Relaxed surfaces of ErSc4SbAs4 (I4/m)

Miller indices refer to the conventional cell with roughly a = 8.8 Å, c = 5.7 Å. A slab's termination, or an adsorbate's site, needn't be the most stable one. Unless it was free, the lattice is the bulk crystal's, which may come from another functional.

A (001) slab (16 As, 4 Er, 4 Sb and 16 Sc atoms), relaxed in r2SCAN:
40
Lattice="8.8496 0 0 0 8.8496 0 0 0 23.7956" pbc="T T F"
Sb 4.425 4.425 7.28
Er 0 0 7.627
As 6.149 0.912 7.662
As 0.912 2.701 7.662
As 7.938 6.149 7.662
As 2.701 7.938 7.662
Sc 3.503 1.678 7.858
Sc 7.172 3.503 7.858
Sc 1.678 5.346 7.858
Sc 5.346 7.172 7.858
Er 4.425 4.425 10.357
Sb 0 0 10.513
Sc 6.113 0.92 10.473
As 3.507 1.73 10.531
Sc 0.92 2.736 10.473
As 7.119 3.507 10.531
As 1.73 5.343 10.531
Sc 7.929 6.113 10.473
As 5.343 7.119 10.531
Sc 2.736 7.929 10.473
As 6.155 0.918 13.265
Sc 3.504 1.688 13.323
As 0.918 2.694 13.265
Sc 7.161 3.504 13.323
Sb 4.425 4.425 13.282
Sc 1.688 5.345 13.323
As 7.932 6.155 13.265
Sc 5.345 7.161 13.323
As 2.694 7.932 13.265
Er 0 0 13.438
Sc 6.102 0.921 15.938
Sc 0.921 2.747 15.938
Sc 7.928 6.102 15.938
Sc 2.747 7.928 15.938
As 3.513 1.724 16.134
As 7.125 3.513 16.134
As 1.724 5.337 16.134
As 5.337 7.125 16.134
Er 4.425 4.425 16.169
Sb 0 0 16.516

A (310) slab (16 As, 4 Er, 4 Sb and 16 Sc atoms), relaxed in r2SCAN:
40
Lattice="5.6771 0 0 2.8385 13.9925 0 0 0 23.8921" pbc="T T F"
Sb 2.839 2.788 7.342
As 5.677 11.166 7.641
As 5.677 5.697 7.678
As 2.839 8.423 7.738
Er 5.677 2.792 7.826
Sc 2.839 11.177 7.812
As 2.839 13.905 7.775
Sc 2.839 5.727 7.854
Sc 5.677 8.417 7.942
Sc 5.677 13.87 7.928
Sc 5.677 5.595 10.381
Sc 5.677 0.102 10.526
Sc 2.839 2.803 10.542
As 2.839 5.558 10.494
Sc 2.839 8.295 10.525
Er 5.677 11.188 10.545
As 2.839 0.068 10.601
As 5.677 2.822 10.588
As 5.677 8.344 10.596
Sb 2.839 11.189 10.629
As 2.839 2.731 13.291
Er 2.839 5.603 13.347
Sb 5.677 5.602 13.263
As 2.839 8.447 13.296
As 2.839 13.969 13.304
Sc 5.677 2.697 13.366
Sc 5.677 8.496 13.367
As 5.677 11.233 13.399
Sc 5.677 13.988 13.35
Sc 2.839 11.196 13.511
Sc 2.839 2.921 15.964
Sc 2.839 8.374 15.951
Sc 5.677 11.064 16.038
Er 5.677 0.007 16.066
As 5.677 2.886 16.117
Sc 5.677 5.614 16.08
As 5.677 8.368 16.154
As 2.839 11.094 16.214
As 2.839 5.625 16.251
Sb 2.839 0.011 16.55
